Relaxed structures from a DFT study of these cases:
- a 2-atom Fe cluster on bare monoclinic HfO2(-111)
- a single Fe adatom on bare monoclinic HfO2(-111)
- a 3-atom Fe cluster on bare monoclinic HfO2(-111)
- a 4-atom Fe cluster on bare monoclinic HfO2(-111)
- a 5-atom Fe cluster on bare monoclinic HfO2(-111)
- a 6-atom Fe cluster on bare monoclinic HfO2(-111)

They can include metastable forms and reference structures, such as a clean host or a free molecule. Learned potentials proposed many of the starting structures, and made any amorphous part.

A slab (Fe4Hf36O72, net moment 12 μB), relaxed in r2SCAN+rVV10 with the first 36 atoms held:
112
Lattice="11.8704 0 0 -4.9449 11.0328 0 0 0 27.3" pbc="T T F"
O 7.924 3.174 2
O 2.319 6.852 2
O -3.286 10.529 2
O 10.59 0.416 2.448
O 4.985 4.093 2.448
O -0.62 7.771 2.448
O 4.385 0.5 2.553
O -1.22 4.177 2.553
O 5.045 7.855 2.553
O 8.164 0.628 2.949
Hf 9.442 2.306 2.904
O 2.559 4.306 2.949
Hf 3.837 5.984 2.904
O -3.046 7.983 2.949
Hf -1.768 9.662 2.904
O 1.771 1.988 3.136
O 8.036 5.665 3.136
O 2.431 9.343 3.136
Hf 3.79 2.556 3.16
Hf -1.815 6.234 3.16
Hf 4.451 9.911 3.16
Hf 6.25 0.095 3.445
Hf 0.579 0.316 3.425
Hf 0.645 3.772 3.445
Hf 6.844 3.994 3.425
Hf 6.91 7.45 3.445
Hf 1.239 7.671 3.425
O 5.826 2.098 3.943
O 0.221 5.776 3.943
O 6.486 9.454 3.943
O -0.571 2.208 4.154
O 5.695 5.886 4.154
O 0.09 9.564 4.154
O 8.513 3.06 4.492
O 2.908 6.738 4.492
O -2.697 10.416 4.492
O 3.738 2.884 5.129
O -1.871 6.577 5.135
O 4.398 10.264 5.124
O 6.639 0.183 5.501
O 1.03 3.858 5.494
O 7.297 7.519 5.499
O 0.223 0.273 5.729
O 6.499 3.944 5.731
O 0.887 7.62 5.735
Hf 5.491 2.016 6.028
Hf -0.128 5.708 6.029
Hf 6.15 9.386 6.05
O 4.226 0.427 6.225
O -1.395 4.108 6.183
O 4.876 7.78 6.187
Hf -0.291 2.24 6.271
Hf 5.985 5.92 6.266
Hf 0.377 9.599 6.299
Hf 8.54 3.546 6.498
Hf 2.934 7.223 6.486
Hf -2.674 10.87 6.501
O 9.65 1.68 6.608
O 4.033 5.352 6.564
O -1.564 9.023 6.57
Hf 8.387 0.066 6.746
Hf 2.769 3.77 6.716
Hf -2.845 7.451 6.759
O 1.766 1.833 7.035
O 2.425 9.197 7.039
O 8.028 5.52 7.069
O -3.975 9.287 7.238
O 7.22 1.927 7.282
O 1.606 5.597 7.274
O 4.526 2.909 7.63
O 5.13 10.197 7.637
O -1.085 6.549 7.657
O -0.217 2.796 8.282
O 5.991 6.376 8.281
O 0.366 9.961 8.328
O 8.835 3.566 8.624
O 3.205 7.231 8.6
O -2.309 10.978 8.653
O 2.436 3.685 8.805
O 8.008 0.002 8.852
O -3.16 7.387 8.857
Hf 1.458 1.777 9.246
O 0.142 0.177 9.318
Hf 7.588 2.009 9.325
Hf 1.991 5.669 9.32
Hf 2.058 9.109 9.332
Hf 7.68 5.505 9.358
Hf -3.568 9.409 9.41
Hf 4.5 3.3 9.581
Hf -1.121 6.859 9.631
O 6.504 3.819 9.661
O 0.892 7.424 9.679
Hf 5.071 10.593 9.657
O 5.655 1.497 9.822
Hf 5.031 7.146 9.838
O 6.334 8.824 9.782
Hf -1.228 3.45 9.851
O 0.113 5.083 9.901
Hf -0.491 10.818 9.986
O 9.433 1.628 10.229
O 3.87 5.294 10.216
O -2.337 5.336 10.333
O -1.612 8.826 10.316
O 3.92 8.985 10.319
O 3.253 1.9 10.436
O 0.219 2.4 10.824
O 6.586 6.344 10.782
O 1.074 9.97 10.796
Fe 0.445 0.482 11.457
Fe 6.756 9.3 11.779
Fe -2.717 9.77 11.758
Fe 2.707 0.933 12.04

A slab (Fe4Hf36O72, net moment 12 μB), relaxed in r2SCAN+rVV10 with the first 36 atoms held:
112
Lattice="11.8704 0 0 -4.9449 11.0328 0 0 0 27.3" pbc="T T F"
O 7.924 3.174 2
O 2.319 6.852 2
O -3.286 10.529 2
O 10.59 0.416 2.448
O 4.985 4.093 2.448
O -0.62 7.771 2.448
O 4.385 0.5 2.553
O -1.22 4.177 2.553
O 5.045 7.855 2.553
O 8.164 0.628 2.949
Hf 9.442 2.306 2.904
O 2.559 4.306 2.949
Hf 3.837 5.984 2.904
O -3.046 7.983 2.949
Hf -1.768 9.662 2.904
O 1.771 1.988 3.136
O 8.036 5.665 3.136
O 2.431 9.343 3.136
Hf 3.79 2.556 3.16
Hf -1.815 6.234 3.16
Hf 4.451 9.911 3.16
Hf 6.25 0.095 3.445
Hf 0.579 0.316 3.425
Hf 0.645 3.772 3.445
Hf 6.844 3.994 3.425
Hf 6.91 7.45 3.445
Hf 1.239 7.671 3.425
O 5.826 2.098 3.943
O 0.221 5.776 3.943
O 6.486 9.454 3.943
O -0.571 2.208 4.154
O 5.695 5.886 4.154
O 0.09 9.564 4.154
O 8.513 3.06 4.492
O 2.908 6.738 4.492
O -2.697 10.416 4.492
O 3.728 2.899 5.118
O -1.87 6.554 5.134
O 4.394 10.242 5.134
O 6.632 0.146 5.5
O 1.029 3.867 5.498
O 7.297 7.532 5.496
O 0.226 0.259 5.737
O 6.487 3.956 5.722
O 0.899 7.624 5.729
Hf 5.486 2.032 6.043
Hf -0.116 5.698 6.032
Hf 6.144 9.378 6.031
O 4.226 0.418 6.243
O -1.374 4.107 6.235
O 4.873 7.785 6.195
Hf -0.279 2.242 6.298
Hf 5.976 5.915 6.276
Hf 0.376 9.587 6.278
Hf 8.541 3.521 6.498
Hf 2.936 7.222 6.499
O -1.587 9.025 6.537
Hf -2.677 10.891 6.485
O 9.657 1.663 6.568
O 4.037 5.371 6.598
Hf 8.374 0.092 6.741
Hf 2.772 3.756 6.74
Hf -2.837 7.438 6.73
O 1.768 1.84 7.032
O 8.03 5.507 7.043
O 2.424 9.194 7.093
O 7.252 1.93 7.191
O 1.613 5.614 7.293
O -4.002 9.263 7.285
O 4.463 2.898 7.588
O -1.061 6.609 7.643
O 5.189 10.222 7.656
O -0.287 2.606 8.324
O 6.04 6.448 8.3
O 0.336 9.881 8.326
O 3.215 7.254 8.643
O -2.418 10.898 8.598
O 8.896 3.611 8.654
O 8.046 0.008 8.829
O 2.406 3.675 8.847
O -3.169 7.347 8.823
Hf 1.382 1.755 9.334
O 6.399 3.816 9.292
Hf 7.721 5.422 9.277
Hf 1.99 5.687 9.343
Hf -3.624 9.328 9.336
O 5.595 1.408 9.44
Hf 7.604 2.02 9.354
Hf 2.085 9.172 9.365
Hf 4.419 3.19 9.612
Hf -1.102 6.97 9.603
Hf 5.142 10.531 9.626
O 0.227 0.058 9.688
O 0.054 5.175 9.799
O 0.918 7.512 9.803
Hf -0.621 10.834 9.803
Hf 5.05 7.089 9.877
O 6.377 8.741 9.922
Hf -1.162 3.47 9.98
O 3.83 5.29 10.232
O -1.744 8.97 10.241
O 9.611 1.488 10.258
O 3.257 1.617 10.324
O 3.925 9.017 10.346
O -2.342 5.552 10.444
O 0.41 2.621 10.793
O 6.479 5.998 10.838
O 1.058 10.257 10.832
Fe 6.738 3.937 11.41
Fe 6.261 1.227 11.509
Fe 8.519 2.31 11.756
Fe 8.978 4.522 12.068

A slab (Fe4Hf36O72, net moment 12 μB), relaxed in r2SCAN+rVV10 with the first 36 atoms held:
112
Lattice="11.8704 0 0 -4.9449 11.0328 0 0 0 27.3" pbc="T T F"
O 7.924 3.174 2
O 2.319 6.852 2
O -3.286 10.529 2
O 10.59 0.416 2.448
O 4.985 4.093 2.448
O -0.62 7.771 2.448
O 4.385 0.5 2.553
O -1.22 4.177 2.553
O 5.045 7.855 2.553
O 8.164 0.628 2.949
Hf 9.442 2.306 2.904
O 2.559 4.306 2.949
Hf 3.837 5.984 2.904
O -3.046 7.983 2.949
Hf -1.768 9.662 2.904
O 1.771 1.988 3.136
O 8.036 5.665 3.136
O 2.431 9.343 3.136
Hf 3.79 2.556 3.16
Hf -1.815 6.234 3.16
Hf 4.451 9.911 3.16
Hf 6.25 0.095 3.445
Hf 0.579 0.316 3.425
Hf 0.645 3.772 3.445
Hf 6.844 3.994 3.425
Hf 6.91 7.45 3.445
Hf 1.239 7.671 3.425
O 5.826 2.098 3.943
O 0.221 5.776 3.943
O 6.486 9.454 3.943
O -0.571 2.208 4.154
O 5.695 5.886 4.154
O 0.09 9.564 4.154
O 8.513 3.06 4.492
O 2.908 6.738 4.492
O -2.697 10.416 4.492
O 3.742 2.89 5.131
O -1.871 6.582 5.134
O 4.39 10.255 5.124
O 6.64 0.187 5.499
O 1.034 3.854 5.494
O 7.295 7.513 5.502
O 0.226 0.275 5.729
O 6.502 3.946 5.73
O 0.885 7.62 5.734
Hf 5.493 2.016 6.032
Hf -0.127 5.705 6.028
Hf 6.149 9.386 6.058
O 4.214 0.434 6.198
O -1.394 4.109 6.176
O 4.882 7.774 6.227
Hf -0.29 2.243 6.275
Hf 5.98 5.916 6.276
Hf 0.381 9.608 6.278
Hf 8.541 3.544 6.49
O 4.024 5.348 6.542
Hf 2.928 7.216 6.487
Hf -2.68 10.866 6.493
O 9.648 1.69 6.603
O -1.548 9.026 6.585
Hf 2.775 3.766 6.724
Hf 8.39 0.071 6.756
Hf -2.844 7.458 6.757
O 1.772 1.831 7.04
O 8.028 5.522 7.08
O 2.415 9.193 7.051
O -3.968 9.282 7.241
O 7.228 1.936 7.288
O 1.603 5.585 7.279
O 4.54 2.91 7.644
O 5.13 10.229 7.613
O -1.094 6.539 7.651
O -0.211 2.798 8.285
O 5.956 6.251 8.318
O 0.418 10.127 8.282
O 8.843 3.6 8.621
O 3.21 7.206 8.587
O -2.357 10.961 8.636
O 2.441 3.672 8.824
O -3.183 7.366 8.847
O 8.037 0.011 8.87
Hf 1.502 1.75 9.239
O 0.127 0.149 9.332
Hf 7.615 2.027 9.338
Hf 7.71 5.475 9.333
Hf 1.985 5.654 9.329
Hf 2.033 9.141 9.338
Hf -3.552 9.389 9.436
Hf 4.501 3.245 9.611
Hf -1.127 6.892 9.612
O 0.889 7.439 9.608
O 6.287 8.76 9.564
O 6.525 3.834 9.748
Hf 5.076 10.534 9.666
O 5.713 1.5 9.835
Hf 4.966 7.13 9.809
Hf -1.203 3.445 9.86
O 0.126 5.092 9.94
Hf -0.526 10.845 9.89
O -1.555 8.897 10.076
O 9.454 1.67 10.234
O 3.862 5.29 10.244
O 3.305 1.741 10.307
O -2.33 5.345 10.333
O 3.875 8.955 10.302
O 0.285 2.368 10.816
O 6.658 6.471 10.837
O 1 9.968 10.782
Fe 0.166 0.466 11.388
Fe 6.967 8.298 11.503
Fe -3.431 9.893 12.321
Fe 6.049 9.972 12.752

A slab (Fe4Hf36O72, net moment 10 μB), relaxed in PBEsol with the first 36 atoms held:
112
Lattice="11.8704 0 0 -4.9449 11.0328 0 0 0 27.3" pbc="T T F"
O 7.924 3.174 2
O 2.319 6.852 2
O -3.286 10.529 2
O 10.59 0.416 2.448
O 4.985 4.093 2.448
O -0.62 7.771 2.448
O 4.385 0.5 2.553
O -1.22 4.177 2.553
O 5.045 7.855 2.553
O 8.164 0.628 2.949
Hf 9.442 2.306 2.904
O 2.559 4.306 2.949
Hf 3.837 5.984 2.904
O -3.046 7.983 2.949
Hf -1.768 9.662 2.904
O 1.771 1.988 3.136
O 8.036 5.665 3.136
O 2.431 9.343 3.136
Hf 3.79 2.556 3.16
Hf -1.815 6.234 3.16
Hf 4.451 9.911 3.16
Hf 6.25 0.095 3.445
Hf 0.579 0.316 3.425
Hf 0.645 3.772 3.445
Hf 6.844 3.994 3.425
Hf 6.91 7.45 3.445
Hf 1.239 7.671 3.425
O 5.826 2.098 3.943
O 0.221 5.776 3.943
O 6.486 9.454 3.943
O -0.571 2.208 4.154
O 5.695 5.886 4.154
O 0.09 9.564 4.154
O 8.513 3.06 4.492
O 2.908 6.738 4.492
O -2.697 10.416 4.492
O 3.739 2.888 5.128
O -1.872 6.577 5.134
O 4.398 10.265 5.125
O 6.639 0.184 5.499
O 1.029 3.861 5.492
O 7.295 7.519 5.495
O 0.222 0.273 5.725
O 6.5 3.944 5.73
O 0.889 7.619 5.731
Hf 5.487 2.011 6.022
Hf -0.13 5.703 6.023
Hf 6.147 9.38 6.042
O 4.222 0.424 6.211
O -1.4 4.107 6.176
O 4.869 7.779 6.171
Hf -0.288 2.242 6.268
Hf 5.987 5.925 6.263
Hf 0.379 9.603 6.295
Hf 8.535 3.543 6.496
Hf 2.93 7.221 6.487
Hf -2.682 10.871 6.499
O 9.651 1.68 6.611
O 4.04 5.352 6.578
O -1.561 9.025 6.576
Hf 8.388 0.068 6.747
Hf 2.772 3.769 6.72
Hf -2.843 7.455 6.757
O 1.761 1.835 7.03
O 2.42 9.196 7.039
O 8.021 5.521 7.069
O -3.976 9.283 7.222
O 7.221 1.923 7.276
O 1.61 5.594 7.271
O 4.518 2.893 7.63
O -1.086 6.548 7.648
O 5.126 10.184 7.641
O -0.213 2.812 8.271
O 6.008 6.436 8.272
O 0.373 9.986 8.323
O 8.831 3.571 8.622
O 3.206 7.236 8.602
O -2.306 10.984 8.642
O 8.006 0.004 8.847
O 2.437 3.681 8.808
O -3.15 7.395 8.854
Hf 1.454 1.783 9.245
O 0.134 0.175 9.284
Hf 7.588 2.011 9.316
Hf 7.683 5.507 9.344
Hf 1.997 5.672 9.313
Hf 2.061 9.109 9.325
Hf -3.552 9.418 9.395
Hf 4.499 3.291 9.582
O 6.495 3.825 9.621
Hf -1.117 6.854 9.622
O 0.893 7.424 9.665
Hf 5.068 10.602 9.652
Hf -1.23 3.457 9.838
Hf 5.036 7.141 9.845
O 5.668 1.503 9.853
O 0.115 5.089 9.903
O 6.346 8.84 9.861
Hf -0.485 10.819 9.986
O 9.429 1.625 10.217
O 3.877 5.294 10.202
O -2.336 5.338 10.319
O -1.591 8.825 10.33
O 3.923 8.996 10.308
O 3.258 1.898 10.451
O 0.19 2.393 10.807
O 6.58 6.314 10.773
O 1.07 9.957 10.795
Fe 0.418 0.479 11.391
Fe 6.89 9.324 11.69
Fe -2.733 9.681 11.709
Fe 2.597 0.795 11.829

A slab (Fe4Hf36O72, net moment 10 μB), relaxed in rev-vdW-DF2 with the first 36 atoms held:
112
Lattice="11.8704 0 0 -4.9449 11.0328 0 0 0 27.3" pbc="T T F"
O 7.924 3.174 2
O 2.319 6.852 2
O -3.286 10.529 2
O 10.59 0.416 2.448
O 4.985 4.093 2.448
O -0.62 7.771 2.448
O 4.385 0.5 2.553
O -1.22 4.177 2.553
O 5.045 7.855 2.553
O 8.164 0.628 2.949
Hf 9.442 2.306 2.904
O 2.559 4.306 2.949
Hf 3.837 5.984 2.904
O -3.046 7.983 2.949
Hf -1.768 9.662 2.904
O 1.771 1.988 3.136
O 8.036 5.665 3.136
O 2.431 9.343 3.136
Hf 3.79 2.556 3.16
Hf -1.815 6.234 3.16
Hf 4.451 9.911 3.16
Hf 6.25 0.095 3.445
Hf 0.579 0.316 3.425
Hf 0.645 3.772 3.445
Hf 6.844 3.994 3.425
Hf 6.91 7.45 3.445
Hf 1.239 7.671 3.425
O 5.826 2.098 3.943
O 0.221 5.776 3.943
O 6.486 9.454 3.943
O -0.571 2.208 4.154
O 5.695 5.886 4.154
O 0.09 9.564 4.154
O 8.513 3.06 4.492
O 2.908 6.738 4.492
O -2.697 10.416 4.492
O 3.735 2.889 5.143
O -1.876 6.579 5.149
O 4.395 10.269 5.139
O 6.642 0.185 5.513
O 1.035 3.861 5.507
O 7.301 7.522 5.51
O 0.22 0.27 5.746
O 6.496 3.942 5.75
O 0.884 7.617 5.752
Hf 5.487 2.015 6.045
Hf -0.13 5.706 6.044
Hf 6.147 9.382 6.064
O 4.219 0.424 6.235
O -1.402 4.106 6.193
O 4.868 7.777 6.192
Hf -0.288 2.243 6.292
Hf 5.987 5.926 6.289
Hf 0.38 9.603 6.321
Hf 8.532 3.539 6.518
Hf 2.927 7.214 6.507
Hf -2.683 10.865 6.521
O 9.65 1.674 6.633
O 4.037 5.347 6.596
O -1.562 9.02 6.6
Hf 2.77 3.761 6.749
Hf 8.385 0.06 6.776
Hf -2.845 7.446 6.788
O 1.761 1.83 7.065
O 8.023 5.519 7.097
O 2.42 9.192 7.066
O 7.213 1.918 7.315
O 1.602 5.587 7.311
O -3.983 9.279 7.267
O 4.525 2.89 7.673
O -1.083 6.538 7.692
O 5.125 10.171 7.681
O -0.223 2.803 8.316
O 5.996 6.414 8.318
O 0.366 9.977 8.366
O 3.212 7.231 8.636
O 8.833 3.568 8.656
O -2.307 10.981 8.691
O 2.437 3.674 8.853
O -3.157 7.389 8.902
O 3.063 11.031 8.892
O 0.129 0.172 9.337
Hf 1.45 1.776 9.299
Hf 7.585 2.008 9.369
Hf 7.677 5.505 9.405
Hf 1.993 5.665 9.367
Hf 2.059 9.108 9.381
Hf -3.562 9.412 9.454
Hf 4.492 3.283 9.643
O 6.493 3.821 9.695
Hf -1.12 6.849 9.68
O 0.892 7.422 9.721
Hf 5.068 10.594 9.707
O 5.662 1.492 9.901
Hf -1.236 3.45 9.901
Hf 5.024 7.136 9.904
O 6.338 8.833 9.901
O 0.116 5.08 9.966
Hf -0.493 10.813 10.044
O 9.421 1.625 10.292
O 3.865 5.292 10.281
O -2.344 5.331 10.397
O -1.587 8.819 10.386
O 3.915 8.985 10.386
O 3.249 1.891 10.525
O 6.582 6.322 10.845
O 0.2 2.396 10.873
O 1.072 9.952 10.862
Fe 0.414 0.475 11.511
Fe 6.871 9.303 11.781
Fe -2.729 9.665 11.802
Fe 2.607 0.791 11.945

A slab (Fe4Hf36O72, net moment 12 μB), relaxed in PBEsol with the first 36 atoms held:
112
Lattice="11.8704 0 0 -4.9449 11.0328 0 0 0 27.3" pbc="T T F"
O 7.924 3.174 2
O 2.319 6.852 2
O -3.286 10.529 2
O 10.59 0.416 2.448
O 4.985 4.093 2.448
O -0.62 7.771 2.448
O 4.385 0.5 2.553
O -1.22 4.177 2.553
O 5.045 7.855 2.553
O 8.164 0.628 2.949
Hf 9.442 2.306 2.904
O 2.559 4.306 2.949
Hf 3.837 5.984 2.904
O -3.046 7.983 2.949
Hf -1.768 9.662 2.904
O 1.771 1.988 3.136
O 8.036 5.665 3.136
O 2.431 9.343 3.136
Hf 3.79 2.556 3.16
Hf -1.815 6.234 3.16
Hf 4.451 9.911 3.16
Hf 6.25 0.095 3.445
Hf 0.579 0.316 3.425
Hf 0.645 3.772 3.445
Hf 6.844 3.994 3.425
Hf 6.91 7.45 3.445
Hf 1.239 7.671 3.425
O 5.826 2.098 3.943
O 0.221 5.776 3.943
O 6.486 9.454 3.943
O -0.571 2.208 4.154
O 5.695 5.886 4.154
O 0.09 9.564 4.154
O 8.513 3.06 4.492
O 2.908 6.738 4.492
O -2.697 10.416 4.492
O 3.74 2.886 5.131
O -1.873 6.576 5.133
O 4.387 10.251 5.125
O 6.638 0.187 5.497
O 1.032 3.855 5.494
O 7.291 7.513 5.501
O 0.227 0.273 5.723
O 6.503 3.944 5.727
O 0.888 7.618 5.731
Hf 5.489 2.01 6.026
Hf -0.129 5.7 6.022
Hf 6.143 9.382 6.051
O 4.212 0.431 6.197
O -1.397 4.106 6.177
O 4.878 7.771 6.226
Hf -0.289 2.243 6.272
Hf 5.982 5.917 6.275
Hf 0.383 9.609 6.275
Hf 8.536 3.541 6.49
O 4.024 5.347 6.54
Hf 2.922 7.213 6.488
Hf -2.685 10.864 6.49
O 9.647 1.691 6.599
O -1.548 9.027 6.58
Hf 2.776 3.766 6.726
Hf 8.391 0.072 6.76
Hf -2.842 7.459 6.755
O 1.767 1.829 7.037
O 8.022 5.521 7.082
O 2.408 9.192 7.052
O -3.968 9.28 7.234
O 7.228 1.932 7.285
O 1.604 5.581 7.277
O 4.54 2.909 7.638
O -1.091 6.543 7.643
O 5.13 10.231 7.61
O -0.213 2.795 8.282
O 5.95 6.25 8.316
O 0.41 10.124 8.282
O 8.837 3.6 8.621
O 3.2 7.207 8.59
O -2.357 10.958 8.633
O 2.44 3.668 8.823
O -3.18 7.364 8.839
O 8.033 0.008 8.869
Hf 1.504 1.746 9.237
O 0.12 0.137 9.321
Hf 7.613 2.027 9.334
Hf 7.707 5.473 9.328
Hf 1.984 5.651 9.326
Hf 2.027 9.134 9.333
Hf -3.55 9.385 9.419
O 6.286 8.754 9.54
Hf 4.499 3.241 9.603
Hf -1.13 6.885 9.605
O 0.883 7.433 9.613
O 6.521 3.833 9.748
Hf 5.067 10.531 9.666
O 5.712 1.5 9.843
Hf 4.961 7.124 9.812
Hf -1.206 3.438 9.855
O 0.124 5.088 9.94
Hf -0.528 10.842 9.89
O -1.571 8.892 10.088
O 9.445 1.667 10.229
O 3.86 5.284 10.236
O 3.308 1.736 10.298
O -2.33 5.342 10.321
O 3.873 8.951 10.296
O 0.273 2.352 10.81
O 6.665 6.482 10.83
O 0.995 9.959 10.778
Fe 0.208 0.45 11.322
Fe 6.935 8.326 11.436
Fe -3.497 9.879 12.285
Fe 6.014 9.994 12.62

A slab (Fe4Hf36O72, net moment 12 μB), relaxed in rev-vdW-DF2 with the first 36 atoms held:
112
Lattice="11.8704 0 0 -4.9449 11.0328 0 0 0 27.3" pbc="T T F"
O 7.924 3.174 2
O 2.319 6.852 2
O -3.286 10.529 2
O 10.59 0.416 2.448
O 4.985 4.093 2.448
O -0.62 7.771 2.448
O 4.385 0.5 2.553
O -1.22 4.177 2.553
O 5.045 7.855 2.553
O 8.164 0.628 2.949
Hf 9.442 2.306 2.904
O 2.559 4.306 2.949
Hf 3.837 5.984 2.904
O -3.046 7.983 2.949
Hf -1.768 9.662 2.904
O 1.771 1.988 3.136
O 8.036 5.665 3.136
O 2.431 9.343 3.136
Hf 3.79 2.556 3.16
Hf -1.815 6.234 3.16
Hf 4.451 9.911 3.16
Hf 6.25 0.095 3.445
Hf 0.579 0.316 3.425
Hf 0.645 3.772 3.445
Hf 6.844 3.994 3.425
Hf 6.91 7.45 3.445
Hf 1.239 7.671 3.425
O 5.826 2.098 3.943
O 0.221 5.776 3.943
O 6.486 9.454 3.943
O -0.571 2.208 4.154
O 5.695 5.886 4.154
O 0.09 9.564 4.154
O 8.513 3.06 4.492
O 2.908 6.738 4.492
O -2.697 10.416 4.492
O 3.736 2.886 5.146
O -1.877 6.579 5.147
O 4.385 10.254 5.14
O 6.643 0.188 5.512
O 1.037 3.857 5.507
O 7.297 7.516 5.515
O 0.223 0.271 5.745
O 6.499 3.942 5.747
O 0.883 7.617 5.752
Hf 5.49 2.014 6.048
Hf -0.129 5.704 6.043
Hf 6.144 9.384 6.073
O 4.209 0.431 6.222
O -1.399 4.106 6.194
O 4.875 7.771 6.243
Hf -0.288 2.244 6.296
Hf 5.981 5.917 6.299
Hf 0.383 9.61 6.302
Hf 8.533 3.535 6.51
Hf 2.92 7.208 6.51
Hf -2.688 10.858 6.513
O 9.646 1.685 6.619
O 4.022 5.342 6.559
O -1.55 9.021 6.605
Hf 8.39 0.064 6.788
Hf 2.774 3.757 6.755
Hf -2.846 7.449 6.785
O 1.766 1.825 7.071
O 8.022 5.518 7.107
O 2.409 9.19 7.082
O 7.221 1.926 7.325
O 1.596 5.576 7.316
O -3.976 9.274 7.277
O 4.542 2.901 7.683
O -1.089 6.532 7.687
O 5.133 10.219 7.655
O -0.224 2.788 8.324
O 0.403 10.113 8.329
O 5.945 6.242 8.357
O 3.211 7.204 8.625
O 8.839 3.597 8.656
O -2.357 10.952 8.676
O 8.034 0.002 8.915
O 2.439 3.663 8.867
O -3.184 7.358 8.886
Hf 1.496 1.744 9.288
O 0.12 0.134 9.388
Hf 7.609 2.022 9.386
Hf 7.704 5.467 9.381
Hf 1.982 5.647 9.379
Hf 2.029 9.134 9.39
Hf -3.559 9.376 9.479
O 6.285 8.749 9.615
Hf 4.493 3.235 9.664
Hf -1.133 6.88 9.662
O 0.882 7.433 9.662
Hf 5.067 10.527 9.727
O 6.516 3.827 9.809
O 5.707 1.489 9.897
Hf -1.212 3.434 9.917
Hf 4.96 7.116 9.875
O 0.122 5.083 9.997
Hf -0.535 10.833 9.955
O -1.576 8.886 10.158
O 9.436 1.665 10.305
O 3.85 5.28 10.315
O 3.294 1.729 10.378
O -2.337 5.333 10.396
O 3.869 8.942 10.375
O 1.003 9.959 10.849
O 0.279 2.359 10.874
O 6.666 6.462 10.894
Fe 0.209 0.444 11.428
Fe 6.96 8.307 11.548
Fe -3.464 9.878 12.39
Fe 6.01 9.981 12.743

A slab (Fe5Hf36O72, net moment 16 μB), relaxed in r2SCAN+rVV10 with the first 36 atoms held:
113
Lattice="11.8704 0 0 -4.9449 11.0328 0 0 0 27.3" pbc="T T F"
O 7.924 3.174 2
O 2.319 6.852 2
O -3.286 10.529 2
O 10.59 0.416 2.448
O 4.985 4.093 2.448
O -0.62 7.771 2.448
O 4.385 0.5 2.553
O -1.22 4.177 2.553
O 5.045 7.855 2.553
O 8.164 0.628 2.949
Hf 9.442 2.306 2.904
O 2.559 4.306 2.949
Hf 3.837 5.984 2.904
O -3.046 7.983 2.949
Hf -1.768 9.662 2.904
O 1.771 1.988 3.136
O 8.036 5.665 3.136
O 2.431 9.343 3.136
Hf 3.79 2.556 3.16
Hf -1.815 6.234 3.16
Hf 4.451 9.911 3.16
Hf 6.25 0.095 3.445
Hf 0.579 0.316 3.425
Hf 0.645 3.772 3.445
Hf 6.844 3.994 3.425
Hf 6.91 7.45 3.445
Hf 1.239 7.671 3.425
O 5.826 2.098 3.943
O 0.221 5.776 3.943
O 6.486 9.454 3.943
O -0.571 2.208 4.154
O 5.695 5.886 4.154
O 0.09 9.564 4.154
O 8.513 3.06 4.492
O 2.908 6.738 4.492
O -2.697 10.416 4.492
O 3.732 2.903 5.136
O -1.875 6.575 5.121
O 4.397 10.235 5.134
O 6.638 0.177 5.497
O 1.032 3.844 5.507
O 7.293 7.54 5.496
O 0.233 0.264 5.731
O 6.493 3.938 5.738
O 0.889 7.625 5.729
Hf 5.475 2.03 6.027
Hf 6.143 9.367 6.036
Hf -0.11 5.71 6.059
O 4.207 0.431 6.173
O -1.38 4.098 6.225
O 4.878 7.784 6.235
Hf -0.288 2.241 6.268
Hf 5.992 5.924 6.29
Hf 0.368 9.592 6.265
O 9.632 1.665 6.537
Hf 8.538 3.537 6.491
Hf 2.924 7.177 6.515
Hf -2.671 10.889 6.473
O 4.055 5.349 6.574
O -1.571 9.045 6.582
Hf 8.379 0.087 6.725
Hf -2.829 7.423 6.743
Hf 2.762 3.799 6.773
O 8.04 5.511 7.039
O 2.435 9.181 7.04
O 1.764 1.842 7.064
O 7.217 1.913 7.287
O 1.634 5.613 7.268
O -3.993 9.275 7.289
O 4.512 2.865 7.649
O -1.138 6.58 7.598
O 5.196 10.268 7.653
O -0.316 2.559 8.309
O 6.028 6.364 8.294
O 0.438 10.144 8.261
O 8.841 3.535 8.607
O -2.396 10.932 8.597
O 3.228 7.282 8.684
O 3.106 11.022 8.828
O 2.424 3.692 8.855
O -3.181 7.353 8.869
Hf 2.137 9.12 9.228
Hf 1.442 1.756 9.25
Hf 7.612 1.985 9.335
O 0.753 7.545 9.345
Hf -3.612 9.362 9.334
Hf 7.645 5.441 9.351
O -0.015 5.092 9.491
Hf 1.942 5.715 9.537
Hf 4.485 3.171 9.618
Hf -1.203 6.842 9.635
Hf 5.152 10.624 9.62
O 0.248 0.137 9.722
O 6.512 3.742 9.666
Hf -1.232 3.484 9.831
O 6.34 8.86 9.829
Hf -0.57 10.824 9.819
O 5.72 1.415 9.886
Hf 5.095 7.177 9.919
O 4.129 5.192 10.044
O 9.484 1.596 10.243
O -1.759 9.021 10.234
O 3.253 1.624 10.303
O -2.364 5.279 10.35
O 3.917 9.147 10.442
O 0.421 2.713 10.802
O 6.64 6.301 10.791
O 0.936 9.85 10.78
Fe 0.719 8.021 11.414
Fe 1.707 3.852 11.702
Fe 3.598 5.441 11.934
Fe 3.03 7.827 11.896
Fe 1.52 6.087 12.488
